Relaxed structures from a DFT study of the Cu adatom on Al/Cu-terminated θ-CuAl2(101)

They can include metastable forms and reference structures, such as a clean host or a free molecule. Learned potentials proposed many of the starting structures, and made any amorphous part.

A slab (Al66Cu31), relaxed in r2SCAN with the first 54 atoms held:
97
Lattice="7.3883 -9.4601 0 7.2375 9.4601 0 0 0 24" pbc="T T F"
Al 9.391 -6.684 6.5
Al 5.697 -1.953 6.5
Al 10.572 -1.953 6.5
Al 6.878 2.777 6.5
Al 11.753 2.777 6.5
Al 8.059 7.507 6.5
Cu 4.436 -4.151 6.84
Cu 9.311 -4.151 6.84
Cu 0.741 0.579 6.84
Cu 5.617 0.579 6.84
Cu 10.492 0.579 6.84
Cu 6.798 5.309 6.84
Al 6.873 -4.842 7.18
Al 3.179 -0.112 7.18
Al 8.054 -0.112 7.18
Al 12.93 -0.112 7.18
Al 4.36 4.618 7.18
Al 9.235 4.618 7.18
Al 6.873 -7.267 8.374
Al 3.179 -2.537 8.374
Al 8.054 -2.537 8.374
Al 4.36 2.193 8.374
Al 9.235 2.193 8.374
Al 5.541 6.923 8.374
Cu 5.617 -3.229 8.714
Cu 10.492 -3.229 8.714
Cu 1.923 1.502 8.714
Cu 6.798 1.502 8.714
Cu 11.673 1.502 8.714
Cu 7.979 6.232 8.714
Al 4.355 -5.426 9.055
Al 9.231 -5.426 9.055
Al 0.661 -0.696 9.055
Al 5.537 -0.696 9.055
Al 10.412 -0.696 9.055
Al 6.718 4.034 9.055
Al 6.878 -4.839 10.248
Al 3.184 -0.109 10.248
Al 8.059 -0.109 10.248
Al 12.934 -0.109 10.248
Al 4.365 4.622 10.248
Al 9.24 4.622 10.248
Cu 5.617 -7.036 10.588
Cu 1.923 -2.306 10.588
Cu 6.798 -2.306 10.588
Cu 11.673 -2.306 10.588
Cu 3.104 2.424 10.588
Cu 7.979 2.424 10.588
Al 8.054 -7.727 10.929
Al 4.36 -2.997 10.929
Al 9.236 -2.997 10.929
Al 5.541 1.733 10.929
Al 10.417 1.733 10.929
Al 6.722 6.463 10.929
Al 9.287 -5.463 12.2
Al 4.415 -5.433 12.185
Al 0.729 -0.727 12.206
Al 5.598 -0.712 12.184
Al 10.48 -0.716 12.195
Al 6.79 4.024 12.194
Cu 6.812 -6.077 12.608
Al 6.871 -3.654 12.627
Al 11.741 -3.644 12.624
Cu 3.134 -1.367 12.63
Cu 8.014 -1.372 12.631
Cu 12.88 -1.377 12.61
Al 8.095 1.074 12.633
Al 13.022 1.07 12.627
Cu 4.337 3.367 12.611
Cu 9.2 3.365 12.633
Al 9.22 5.809 12.626
Al 3.163 1.075 12.653
Cu 8.184 -7.864 13.44
Al 4.435 -3.036 13.742
Al 9.271 -3.05 13.788
Al 5.637 1.694 13.76
Al 10.561 1.739 13.771
Al 6.802 6.47 13.79
Cu 5.753 -4.779 14.616
Cu 10.641 -4.742 14.626
Cu 11.852 -0.032 14.606
Cu 6.972 -0.029 14.67
Cu 8.103 4.707 14.657
Al 8.147 -5.418 14.775
Al 4.493 -0.538 14.814
Al 9.366 -0.487 14.811
Al 14.259 -0.432 14.81
Cu 2.109 0.009 14.767
Al 5.632 4.219 14.831
Al 10.5 4.255 14.838
Al 5.846 -7.186 15.027
Al 1.981 -2.417 15.005
Al 6.785 -2.437 15.035
Al 11.666 -2.408 15.007
Al 3.166 2.336 15.015
Al 8.055 2.306 15.021
Al 8.23 -7.807 16.125

A slab (Al66Cu31), relaxed in r2SCAN with the first 54 atoms held:
97
Lattice="7.3883 -9.4601 0 7.2375 9.4601 0 0 0 24" pbc="T T F"
Al 9.391 -6.684 6.5
Al 5.697 -1.953 6.5
Al 10.572 -1.953 6.5
Al 6.878 2.777 6.5
Al 11.753 2.777 6.5
Al 8.059 7.507 6.5
Cu 4.436 -4.151 6.84
Cu 9.311 -4.151 6.84
Cu 0.741 0.579 6.84
Cu 5.617 0.579 6.84
Cu 10.492 0.579 6.84
Cu 6.798 5.309 6.84
Al 6.873 -4.842 7.18
Al 3.179 -0.112 7.18
Al 8.054 -0.112 7.18
Al 12.93 -0.112 7.18
Al 4.36 4.618 7.18
Al 9.235 4.618 7.18
Al 6.873 -7.267 8.374
Al 3.179 -2.537 8.374
Al 8.054 -2.537 8.374
Al 4.36 2.193 8.374
Al 9.235 2.193 8.374
Al 5.541 6.923 8.374
Cu 5.617 -3.229 8.714
Cu 10.492 -3.229 8.714
Cu 1.923 1.502 8.714
Cu 6.798 1.502 8.714
Cu 11.673 1.502 8.714
Cu 7.979 6.232 8.714
Al 4.355 -5.426 9.055
Al 9.231 -5.426 9.055
Al 0.661 -0.696 9.055
Al 5.537 -0.696 9.055
Al 10.412 -0.696 9.055
Al 6.718 4.034 9.055
Al 6.878 -4.839 10.248
Al 3.184 -0.109 10.248
Al 8.059 -0.109 10.248
Al 12.934 -0.109 10.248
Al 4.365 4.622 10.248
Al 9.24 4.622 10.248
Cu 5.617 -7.036 10.588
Cu 1.923 -2.306 10.588
Cu 6.798 -2.306 10.588
Cu 11.673 -2.306 10.588
Cu 3.104 2.424 10.588
Cu 7.979 2.424 10.588
Al 8.054 -7.727 10.929
Al 4.36 -2.997 10.929
Al 9.236 -2.997 10.929
Al 5.541 1.733 10.929
Al 10.417 1.733 10.929
Al 6.722 6.463 10.929
Al 9.297 -5.463 12.2
Al 4.436 -5.421 12.194
Al 0.755 -0.714 12.221
Al 5.609 -0.709 12.201
Al 10.45 -0.745 12.18
Al 6.77 4.027 12.188
Cu 6.842 -6.078 12.587
Al 11.708 -3.655 12.631
Al 6.87 -3.648 12.632
Cu 3.166 -1.374 12.617
Cu 8.009 -1.373 12.627
Cu 12.853 -1.374 12.642
Al 13.127 1.038 12.626
Al 3.124 1.09 12.64
Al 8.042 1.087 12.633
Cu 4.323 3.363 12.62
Cu 9.189 3.368 12.62
Al 9.242 5.809 12.624
Cu 8.154 -7.827 13.628
Al 10.633 1.685 13.564
Al 6.796 6.446 13.742
Al 4.421 -3.05 13.793
Al 9.28 -3.027 13.824
Al 5.611 1.741 13.822
Cu 5.774 -4.783 14.636
Cu 6.977 0.003 14.64
Cu 8.101 4.685 14.604
Cu 10.61 -4.778 14.667
Cu 2.11 -0.054 14.666
Al 8.152 -5.398 14.756
Al 4.485 -0.508 14.824
Cu 11.884 0.013 14.791
Al 5.621 4.267 14.831
Al 6.907 8.996 14.792
Al 9.381 -0.464 14.859
Al 10.492 4.154 14.861
Al 5.929 -7.195 14.991
Al 1.934 -2.444 15.03
Al 6.776 -2.39 15.006
Al 11.708 -2.427 15.01
Al 2.996 2.291 14.995
Al 8.198 2.288 15.066
Al 10.717 1.709 16.25

A slab (Al66Cu31), relaxed in r2SCAN with the first 54 atoms held:
97
Lattice="7.3883 -9.4601 0 7.2375 9.4601 0 0 0 24" pbc="T T F"
Al 9.391 -6.684 6.5
Al 5.697 -1.953 6.5
Al 10.572 -1.953 6.5
Al 6.878 2.777 6.5
Al 11.753 2.777 6.5
Al 8.059 7.507 6.5
Cu 4.436 -4.151 6.84
Cu 9.311 -4.151 6.84
Cu 0.741 0.579 6.84
Cu 5.617 0.579 6.84
Cu 10.492 0.579 6.84
Cu 6.798 5.309 6.84
Al 6.873 -4.842 7.18
Al 3.179 -0.112 7.18
Al 8.054 -0.112 7.18
Al 12.93 -0.112 7.18
Al 4.36 4.618 7.18
Al 9.235 4.618 7.18
Al 6.873 -7.267 8.374
Al 3.179 -2.537 8.374
Al 8.054 -2.537 8.374
Al 4.36 2.193 8.374
Al 9.235 2.193 8.374
Al 5.541 6.923 8.374
Cu 5.617 -3.229 8.714
Cu 10.492 -3.229 8.714
Cu 1.923 1.502 8.714
Cu 6.798 1.502 8.714
Cu 11.673 1.502 8.714
Cu 7.979 6.232 8.714
Al 4.355 -5.426 9.055
Al 9.231 -5.426 9.055
Al 0.661 -0.696 9.055
Al 5.537 -0.696 9.055
Al 10.412 -0.696 9.055
Al 6.718 4.034 9.055
Al 6.878 -4.839 10.248
Al 3.184 -0.109 10.248
Al 8.059 -0.109 10.248
Al 12.934 -0.109 10.248
Al 4.365 4.622 10.248
Al 9.24 4.622 10.248
Cu 5.617 -7.036 10.588
Cu 1.923 -2.306 10.588
Cu 6.798 -2.306 10.588
Cu 11.673 -2.306 10.588
Cu 3.104 2.424 10.588
Cu 7.979 2.424 10.588
Al 8.054 -7.727 10.929
Al 4.36 -2.997 10.929
Al 9.236 -2.997 10.929
Al 5.541 1.733 10.929
Al 10.417 1.733 10.929
Al 6.722 6.463 10.929
Al 4.397 -5.433 12.176
Al 9.297 -5.439 12.211
Al 0.702 -0.748 12.188
Al 5.605 -0.713 12.189
Al 10.474 -0.713 12.2
Al 6.786 4.025 12.2
Cu 6.809 -6.09 12.636
Al 6.872 -3.652 12.626
Al 11.749 -3.64 12.632
Cu 3.114 -1.364 12.642
Cu 8.012 -1.37 12.637
Cu 12.877 -1.366 12.627
Al 3.301 1.06 12.649
Al 8.088 1.076 12.639
Al 12.917 1.079 12.635
Cu 4.338 3.375 12.632
Cu 9.194 3.365 12.64
Al 9.202 5.811 12.631
Al 8.224 -7.805 13.512
Al 4.429 -3.031 13.731
Al 9.279 -3.043 13.792
Al 5.656 1.718 13.794
Al 10.527 1.734 13.807
Al 6.794 6.478 13.811
Cu 5.735 -4.771 14.617
Cu 10.624 -4.766 14.63
Cu 11.837 -0.037 14.638
Cu 2.108 -0.014 14.733
Cu 6.967 -0.038 14.676
Cu 8.099 4.705 14.665
Al 4.497 -0.531 14.824
Al 9.356 -0.498 14.825
Al 5.626 4.241 14.845
Al 10.497 4.251 14.846
Al 8.126 -5.326 14.895
Al 14.248 -0.433 14.892
Al 1.972 -2.429 15.024
Al 6.795 -2.448 15.035
Al 11.667 -2.422 15.028
Al 8.054 2.303 15.038
Al 5.813 -7.176 15.066
Al 3.127 2.305 15.077
Cu 8.136 -7.691 15.866

A slab (Al66Cu31), relaxed in r2SCAN with the first 54 atoms held:
97
Lattice="7.3883 -9.4601 0 7.2375 9.4601 0 0 0 24" pbc="T T F"
Al 9.391 -6.684 6.5
Al 5.697 -1.953 6.5
Al 10.572 -1.953 6.5
Al 6.878 2.777 6.5
Al 11.753 2.777 6.5
Al 8.059 7.507 6.5
Cu 4.436 -4.151 6.84
Cu 9.311 -4.151 6.84
Cu 0.741 0.579 6.84
Cu 5.617 0.579 6.84
Cu 10.492 0.579 6.84
Cu 6.798 5.309 6.84
Al 6.873 -4.842 7.18
Al 3.179 -0.112 7.18
Al 8.054 -0.112 7.18
Al 12.93 -0.112 7.18
Al 4.36 4.618 7.18
Al 9.235 4.618 7.18
Al 6.873 -7.267 8.374
Al 3.179 -2.537 8.374
Al 8.054 -2.537 8.374
Al 4.36 2.193 8.374
Al 9.235 2.193 8.374
Al 5.541 6.923 8.374
Cu 5.617 -3.229 8.714
Cu 10.492 -3.229 8.714
Cu 1.923 1.502 8.714
Cu 6.798 1.502 8.714
Cu 11.673 1.502 8.714
Cu 7.979 6.232 8.714
Al 4.355 -5.426 9.055
Al 9.231 -5.426 9.055
Al 0.661 -0.696 9.055
Al 5.537 -0.696 9.055
Al 10.412 -0.696 9.055
Al 6.718 4.034 9.055
Al 6.878 -4.839 10.248
Al 3.184 -0.109 10.248
Al 8.059 -0.109 10.248
Al 12.934 -0.109 10.248
Al 4.365 4.622 10.248
Al 9.24 4.622 10.248
Cu 5.617 -7.036 10.588
Cu 1.923 -2.306 10.588
Cu 6.798 -2.306 10.588
Cu 11.673 -2.306 10.588
Cu 3.104 2.424 10.588
Cu 7.979 2.424 10.588
Al 8.054 -7.727 10.929
Al 4.36 -2.997 10.929
Al 9.236 -2.997 10.929
Al 5.541 1.733 10.929
Al 10.417 1.733 10.929
Al 6.722 6.463 10.929
Al 4.396 -5.478 12.189
Al 9.299 -5.443 12.189
Al 0.704 -0.703 12.176
Al 5.603 -0.709 12.212
Al 10.481 -0.705 12.201
Al 6.78 4.017 12.2
Cu 6.809 -6.094 12.643
Al 6.995 -3.67 12.648
Al 11.783 -3.654 12.639
Cu 3.116 -1.36 12.636
Cu 8.032 -1.356 12.632
Cu 12.889 -1.366 12.639
Al 3.178 1.078 12.626
Al 8.056 1.09 12.632
Al 12.897 1.081 12.631
Cu 4.318 3.36 12.636
Cu 9.183 3.364 12.626
Al 9.223 5.81 12.634
Al 4.529 -3.075 13.514
Al 8.124 -7.761 13.732
Al 9.351 -3.011 13.798
Al 5.585 1.688 13.793
Al 10.49 1.748 13.812
Al 6.835 6.465 13.809
Cu 2.041 -0.042 14.615
Cu 6.929 -0.035 14.629
Cu 8.145 4.692 14.637
Cu 10.663 -4.768 14.675
Cu 5.803 -4.745 14.728
Cu 11.794 -0.025 14.663
Al 8.193 -5.261 14.824
Al 9.32 -0.488 14.842
Al 14.192 -0.478 14.847
Al 5.664 4.233 14.825
Al 4.432 -0.598 14.896
Al 10.556 4.295 14.895
Al 5.667 -7.159 15.024
Al 11.751 -2.427 15.038
Al 3.101 2.281 15.036
Al 7.974 2.308 15.028
Al 2.122 -2.448 15.066
Al 6.821 -2.424 15.075
Cu 4.443 -2.964 15.868

A slab (Al66Cu31), relaxed in r2SCAN with the first 54 atoms held:
97
Lattice="7.3883 -9.4601 0 7.2375 9.4601 0 0 0 24" pbc="T T F"
Al 9.391 -6.684 6.5
Al 5.697 -1.953 6.5
Al 10.572 -1.953 6.5
Al 6.878 2.777 6.5
Al 11.753 2.777 6.5
Al 8.059 7.507 6.5
Cu 4.436 -4.151 6.84
Cu 9.311 -4.151 6.84
Cu 0.741 0.579 6.84
Cu 5.617 0.579 6.84
Cu 10.492 0.579 6.84
Cu 6.798 5.309 6.84
Al 6.873 -4.842 7.18
Al 3.179 -0.112 7.18
Al 8.054 -0.112 7.18
Al 12.93 -0.112 7.18
Al 4.36 4.618 7.18
Al 9.235 4.618 7.18
Al 6.873 -7.267 8.374
Al 3.179 -2.537 8.374
Al 8.054 -2.537 8.374
Al 4.36 2.193 8.374
Al 9.235 2.193 8.374
Al 5.541 6.923 8.374
Cu 5.617 -3.229 8.714
Cu 10.492 -3.229 8.714
Cu 1.923 1.502 8.714
Cu 6.798 1.502 8.714
Cu 11.673 1.502 8.714
Cu 7.979 6.232 8.714
Al 4.355 -5.426 9.055
Al 9.231 -5.426 9.055
Al 0.661 -0.696 9.055
Al 5.537 -0.696 9.055
Al 10.412 -0.696 9.055
Al 6.718 4.034 9.055
Al 6.878 -4.839 10.248
Al 3.184 -0.109 10.248
Al 8.059 -0.109 10.248
Al 12.934 -0.109 10.248
Al 4.365 4.622 10.248
Al 9.24 4.622 10.248
Cu 5.617 -7.036 10.588
Cu 1.923 -2.306 10.588
Cu 6.798 -2.306 10.588
Cu 11.673 -2.306 10.588
Cu 3.104 2.424 10.588
Cu 7.979 2.424 10.588
Al 8.054 -7.727 10.929
Al 4.36 -2.997 10.929
Al 9.236 -2.997 10.929
Al 5.541 1.733 10.929
Al 10.417 1.733 10.929
Al 6.722 6.463 10.929
Al 0.628 -0.704 11.994
Al 5.523 -0.712 12.095
Al 10.39 -0.688 12.063
Al 4.496 -5.416 12.171
Al 9.352 -5.431 12.184
Al 6.862 4.034 12.189
Cu 6.882 -6.136 12.625
Al 7 -3.653 12.634
Cu 3.13 -1.374 12.594
Cu 7.971 -1.355 12.592
Cu 12.863 -1.364 12.607
Al 3.033 1.091 12.629
Al 7.873 1.097 12.635
Cu 9.263 3.335 12.58
Cu 4.395 3.358 12.585
Al 4.536 5.812 12.621
Al 12.727 1.078 12.666
Al 9.434 5.792 12.658
Al 8.058 -7.919 13.785
Al 5.485 1.565 13.85
Al 9.565 -2.715 13.899
Al 10.34 1.636 13.915
Al 7.022 6.612 13.908
Al 4.678 -2.708 14.07
Cu 1.316 -0.9 14.359
Cu 5.856 -4.76 14.544
Cu 10.707 -4.694 14.495
Cu 11.224 -0.529 14.476
Cu 8.198 4.6 14.535
Cu 6.23 -0.613 14.587
Al 8.26 -5.269 14.764
Al 5.717 4.185 14.759
Al 10.655 4.2 14.757
Al 8.737 -0.335 14.9
Al 5.577 -7.122 15.023
Al 3.735 -0.307 14.976
Al 13.66 -0.322 14.999
Al 7.809 2.257 15.043
Al 3.094 2.468 14.978
Al 7.221 -2.726 15.216
Al 12.052 -2.688 15.193
Al 2.285 -2.861 15.313
Cu 1.636 0.834 15.897

A slab (Al66Cu31), relaxed in r2SCAN with the first 54 atoms held:
97
Lattice="7.3883 -9.4601 0 7.2375 9.4601 0 0 0 24" pbc="T T F"
Al 9.391 -6.684 6.5
Al 5.697 -1.953 6.5
Al 10.572 -1.953 6.5
Al 6.878 2.777 6.5
Al 11.753 2.777 6.5
Al 8.059 7.507 6.5
Cu 4.436 -4.151 6.84
Cu 9.311 -4.151 6.84
Cu 0.741 0.579 6.84
Cu 5.617 0.579 6.84
Cu 10.492 0.579 6.84
Cu 6.798 5.309 6.84
Al 6.873 -4.842 7.18
Al 3.179 -0.112 7.18
Al 8.054 -0.112 7.18
Al 12.93 -0.112 7.18
Al 4.36 4.618 7.18
Al 9.235 4.618 7.18
Al 6.873 -7.267 8.374
Al 3.179 -2.537 8.374
Al 8.054 -2.537 8.374
Al 4.36 2.193 8.374
Al 9.235 2.193 8.374
Al 5.541 6.923 8.374
Cu 5.617 -3.229 8.714
Cu 10.492 -3.229 8.714
Cu 1.923 1.502 8.714
Cu 6.798 1.502 8.714
Cu 11.673 1.502 8.714
Cu 7.979 6.232 8.714
Al 4.355 -5.426 9.055
Al 9.231 -5.426 9.055
Al 0.661 -0.696 9.055
Al 5.537 -0.696 9.055
Al 10.412 -0.696 9.055
Al 6.718 4.034 9.055
Al 6.878 -4.839 10.248
Al 3.184 -0.109 10.248
Al 8.059 -0.109 10.248
Al 12.934 -0.109 10.248
Al 4.365 4.622 10.248
Al 9.24 4.622 10.248
Cu 5.617 -7.036 10.588
Cu 1.923 -2.306 10.588
Cu 6.798 -2.306 10.588
Cu 11.673 -2.306 10.588
Cu 3.104 2.424 10.588
Cu 7.979 2.424 10.588
Al 8.054 -7.727 10.929
Al 4.36 -2.997 10.929
Al 9.236 -2.997 10.929
Al 5.541 1.733 10.929
Al 10.417 1.733 10.929
Al 6.722 6.463 10.929
Al 4.429 -5.432 12.197
Al 9.295 -5.43 12.203
Al 0.751 -0.705 12.207
Al 5.609 -0.714 12.214
Al 10.467 -0.714 12.172
Al 6.775 3.984 12.187
Cu 6.838 -6.078 12.632
Al 6.834 -3.626 12.646
Al 11.703 -3.645 12.63
Cu 8.016 -1.371 12.636
Cu 12.876 -1.364 12.605
Cu 3.174 -1.349 12.62
Al 3.21 1.093 12.621
Al 8.065 1.066 12.62
Al 12.989 1.065 12.624
Cu 9.189 3.342 12.622
Cu 4.318 3.367 12.621
Al 9.356 5.77 12.651
Al 6.855 6.372 13.542
Al 10.54 1.669 13.702
Al 8.137 -7.737 13.782
Al 9.333 -2.977 13.83
Al 5.666 1.743 13.77
Al 4.355 -2.97 13.945
Cu 10.63 -4.761 14.633
Cu 11.854 -0.065 14.619
Cu 2.11 0.024 14.616
Cu 5.735 -4.75 14.664
Cu 6.968 -0.013 14.665
Cu 8.127 4.671 14.719
Cu 8.969 7.104 14.682
Al 8.138 -5.193 14.826
Al 9.366 -0.47 14.846
Al 10.518 4.132 14.82
Al 4.485 -0.435 14.856
Al 5.636 4.26 14.872
Al 6.864 8.864 14.851
Al 5.651 -7.17 15.019
Al 6.825 -2.408 15.041
Al 3.176 2.313 15.016
Al 8.119 2.265 15.015
Al 11.926 -2.472 15.079
Al 7.072 6.372 16.214

A slab (Al66Cu31), relaxed in r2SCAN with the first 54 atoms held:
97
Lattice="7.3883 -9.4601 0 7.2375 9.4601 0 0 0 24" pbc="T T F"
Al 9.391 -6.684 6.5
Al 5.697 -1.953 6.5
Al 10.572 -1.953 6.5
Al 6.878 2.777 6.5
Al 11.753 2.777 6.5
Al 8.059 7.507 6.5
Cu 4.436 -4.151 6.84
Cu 9.311 -4.151 6.84
Cu 0.741 0.579 6.84
Cu 5.617 0.579 6.84
Cu 10.492 0.579 6.84
Cu 6.798 5.309 6.84
Al 6.873 -4.842 7.18
Al 3.179 -0.112 7.18
Al 8.054 -0.112 7.18
Al 12.93 -0.112 7.18
Al 4.36 4.618 7.18
Al 9.235 4.618 7.18
Al 6.873 -7.267 8.374
Al 3.179 -2.537 8.374
Al 8.054 -2.537 8.374
Al 4.36 2.193 8.374
Al 9.235 2.193 8.374
Al 5.541 6.923 8.374
Cu 5.617 -3.229 8.714
Cu 10.492 -3.229 8.714
Cu 1.923 1.502 8.714
Cu 6.798 1.502 8.714
Cu 11.673 1.502 8.714
Cu 7.979 6.232 8.714
Al 4.355 -5.426 9.055
Al 9.231 -5.426 9.055
Al 0.661 -0.696 9.055
Al 5.537 -0.696 9.055
Al 10.412 -0.696 9.055
Al 6.718 4.034 9.055
Al 6.878 -4.839 10.248
Al 3.184 -0.109 10.248
Al 8.059 -0.109 10.248
Al 12.934 -0.109 10.248
Al 4.365 4.622 10.248
Al 9.24 4.622 10.248
Cu 5.617 -7.036 10.588
Cu 1.923 -2.306 10.588
Cu 6.798 -2.306 10.588
Cu 11.673 -2.306 10.588
Cu 3.104 2.424 10.588
Cu 7.979 2.424 10.588
Al 8.054 -7.727 10.929
Al 4.36 -2.997 10.929
Al 9.236 -2.997 10.929
Al 5.541 1.733 10.929
Al 10.417 1.733 10.929
Al 6.722 6.463 10.929
Al 9.196 -5.422 12.049
Al 10.502 -0.731 12.134
Al 6.715 4.025 12.086
Al 4.346 -5.423 12.159
Al 0.789 -0.683 12.176
Al 5.623 -0.692 12.17
Cu 8.027 -1.405 12.549
Cu 6.769 -6.034 12.595
Al 6.609 -3.572 12.632
Al 11.533 -3.647 12.645
Cu 12.908 -1.406 12.639
Al 8.105 1.039 12.615
Al 3.312 1.114 12.621
Al 13.158 1.062 12.625
Cu 9.169 3.333 12.585
Cu 4.306 3.365 12.608
Cu 3.238 -1.362 12.654
Al 9.237 5.791 12.732
Al 10.594 1.624 13.629
Al 6.698 6.244 13.802
Al 9.164 -3.021 13.868
Al 8.346 -7.305 14
Al 5.928 1.997 14.007
Cu 8.653 7.543 14.36
Cu 10.081 -5.137 14.457
Cu 5.291 -4.631 14.488
Cu 7.012 -0.146 14.524
Cu 11.97 -0.004 14.616
Cu 2.185 0.246 14.597
Cu 7.491 3.952 14.575
Al 3.676 -2.821 14.831
Al 9.467 -0.567 14.776
Al 4.581 -0.328 14.787
Al 14.332 -0.262 14.819
Al 10.22 3.939 14.834
Al 5.705 -7.052 14.948
Al 7.655 -4.929 14.951
Al 11.617 -2.381 14.998
Al 5.104 4.421 14.973
Al 6.427 -2.434 15.074
Al 3.515 2.178 15.179
Al 8.418 1.839 15.258
Al 8.517 5.74 15.818

A slab (Al66Cu31), relaxed in r2SCAN with the first 54 atoms held:
97
Lattice="7.3883 -9.4601 0 7.2375 9.4601 0 0 0 24" pbc="T T F"
Al 9.391 -6.684 6.5
Al 5.697 -1.953 6.5
Al 10.572 -1.953 6.5
Al 6.878 2.777 6.5
Al 11.753 2.777 6.5
Al 8.059 7.507 6.5
Cu 4.436 -4.151 6.84
Cu 9.311 -4.151 6.84
Cu 0.741 0.579 6.84
Cu 5.617 0.579 6.84
Cu 10.492 0.579 6.84
Cu 6.798 5.309 6.84
Al 6.873 -4.842 7.18
Al 3.179 -0.112 7.18
Al 8.054 -0.112 7.18
Al 12.93 -0.112 7.18
Al 4.36 4.618 7.18
Al 9.235 4.618 7.18
Al 6.873 -7.267 8.374
Al 3.179 -2.537 8.374
Al 8.054 -2.537 8.374
Al 4.36 2.193 8.374
Al 9.235 2.193 8.374
Al 5.541 6.923 8.374
Cu 5.617 -3.229 8.714
Cu 10.492 -3.229 8.714
Cu 1.923 1.502 8.714
Cu 6.798 1.502 8.714
Cu 11.673 1.502 8.714
Cu 7.979 6.232 8.714
Al 4.355 -5.426 9.055
Al 9.231 -5.426 9.055
Al 0.661 -0.696 9.055
Al 5.537 -0.696 9.055
Al 10.412 -0.696 9.055
Al 6.718 4.034 9.055
Al 6.878 -4.839 10.248
Al 3.184 -0.109 10.248
Al 8.059 -0.109 10.248
Al 12.934 -0.109 10.248
Al 4.365 4.622 10.248
Al 9.24 4.622 10.248
Cu 5.617 -7.036 10.588
Cu 1.923 -2.306 10.588
Cu 6.798 -2.306 10.588
Cu 11.673 -2.306 10.588
Cu 3.104 2.424 10.588
Cu 7.979 2.424 10.588
Al 8.054 -7.727 10.929
Al 4.36 -2.997 10.929
Al 9.236 -2.997 10.929
Al 5.541 1.733 10.929
Al 10.417 1.733 10.929
Al 6.722 6.463 10.929
Al 4.445 -5.434 12.208
Al 9.304 -5.444 12.215
Al 0.735 -0.702 12.197
Al 5.601 -0.7 12.202
Al 10.468 -0.747 12.187
Al 6.773 4.016 12.172
Cu 6.867 -6.079 12.619
Al 11.758 -3.663 12.62
Al 6.903 -3.637 12.621
Cu 8.011 -1.363 12.621
Cu 12.883 -1.388 12.622
Cu 3.143 -1.348 12.631
Al 3.141 1.104 12.646
Al 8.009 1.085 12.629
Cu 4.323 3.359 12.636
Cu 9.182 3.366 12.605
Al 9.294 5.795 12.625
Al 13.051 1.04 12.651
Al 10.55 1.642 13.542
Al 6.845 6.4 13.703
Al 4.441 -3.007 13.784
Al 9.359 -2.988 13.771
Al 5.639 1.753 13.829
Al 8.05 -7.7 13.944
Cu 5.802 -4.706 14.615
Cu 6.936 -0.031 14.635
Cu 8.159 4.666 14.619
Cu 10.661 -4.743 14.666
Cu 11.82 -0.06 14.718
Cu 2.041 -0.02 14.664
Cu 12.663 2.373 14.682
Al 4.444 -0.463 14.826
Al 5.671 4.259 14.847
Al 6.824 8.863 14.82
Al 8.178 -5.166 14.857
Al 9.33 -0.471 14.872
Al 10.558 4.135 14.851
Al 11.813 -2.465 15.015
Al 1.957 -2.44 15.02
Al 6.869 -2.417 15.016
Al 3.132 2.322 15.041
Al 8.23 2.258 15.079
Al 10.765 1.641 16.213

A slab (Al66Cu31), relaxed in r2SCAN with the first 54 atoms held:
97
Lattice="7.3883 -9.4601 0 7.2375 9.4601 0 0 0 24" pbc="T T F"
Al 9.391 -6.684 6.5
Al 5.697 -1.953 6.5
Al 10.572 -1.953 6.5
Al 6.878 2.777 6.5
Al 11.753 2.777 6.5
Al 8.059 7.507 6.5
Cu 4.436 -4.151 6.84
Cu 9.311 -4.151 6.84
Cu 0.741 0.579 6.84
Cu 5.617 0.579 6.84
Cu 10.492 0.579 6.84
Cu 6.798 5.309 6.84
Al 6.873 -4.842 7.18
Al 3.179 -0.112 7.18
Al 8.054 -0.112 7.18
Al 12.93 -0.112 7.18
Al 4.36 4.618 7.18
Al 9.235 4.618 7.18
Al 6.873 -7.267 8.374
Al 3.179 -2.537 8.374
Al 8.054 -2.537 8.374
Al 4.36 2.193 8.374
Al 9.235 2.193 8.374
Al 5.541 6.923 8.374
Cu 5.617 -3.229 8.714
Cu 10.492 -3.229 8.714
Cu 1.923 1.502 8.714
Cu 6.798 1.502 8.714
Cu 11.673 1.502 8.714
Cu 7.979 6.232 8.714
Al 4.355 -5.426 9.055
Al 9.231 -5.426 9.055
Al 0.661 -0.696 9.055
Al 5.537 -0.696 9.055
Al 10.412 -0.696 9.055
Al 6.718 4.034 9.055
Al 6.878 -4.839 10.248
Al 3.184 -0.109 10.248
Al 8.059 -0.109 10.248
Al 12.934 -0.109 10.248
Al 4.365 4.622 10.248
Al 9.24 4.622 10.248
Cu 5.617 -7.036 10.588
Cu 1.923 -2.306 10.588
Cu 6.798 -2.306 10.588
Cu 11.673 -2.306 10.588
Cu 3.104 2.424 10.588
Cu 7.979 2.424 10.588
Al 8.054 -7.727 10.929
Al 4.36 -2.997 10.929
Al 9.236 -2.997 10.929
Al 5.541 1.733 10.929
Al 10.417 1.733 10.929
Al 6.722 6.463 10.929
Al 4.424 -5.443 12.189
Al 9.293 -5.443 12.2
Al 0.727 -0.71 12.211
Al 5.606 -0.705 12.2
Al 10.454 -0.703 12.176
Al 6.758 3.982 12.189
Cu 6.831 -6.101 12.638
Al 6.906 -3.655 12.639
Al 11.733 -3.65 12.635
Cu 3.157 -1.355 12.631
Cu 8.013 -1.366 12.64
Cu 12.865 -1.36 12.637
Al 3.18 1.09 12.631
Al 8.022 1.081 12.631
Al 12.929 1.078 12.626
Cu 4.307 3.364 12.627
Cu 9.17 3.366 12.643
Al 9.357 5.791 12.649
Al 6.891 6.385 13.512
Al 10.487 1.699 13.732
Al 8.099 -7.773 13.793
Al 4.474 -3.012 13.795
Al 9.344 -2.997 13.808
Al 5.614 1.746 13.809
Cu 10.655 -4.768 14.639
Cu 2.055 -0.036 14.63
Cu 11.793 -0.04 14.617
Cu 5.785 -4.767 14.675
Cu 6.919 -0.024 14.666
Cu 8.164 4.715 14.732
Al 8.174 -5.229 14.825
Al 4.445 -0.49 14.844
Al 9.317 -0.478 14.845
Al 10.554 4.199 14.823
Al 5.678 4.295 14.891
Al 6.795 8.862 14.895
Al 5.615 -7.177 15.035
Al 6.872 -2.426 15.038
Al 3.1 2.308 15.028
Al 8.029 2.301 15.025
Al 1.942 -2.424 15.076
Al 11.866 -2.446 15.066
Cu 6.798 6.496 15.866
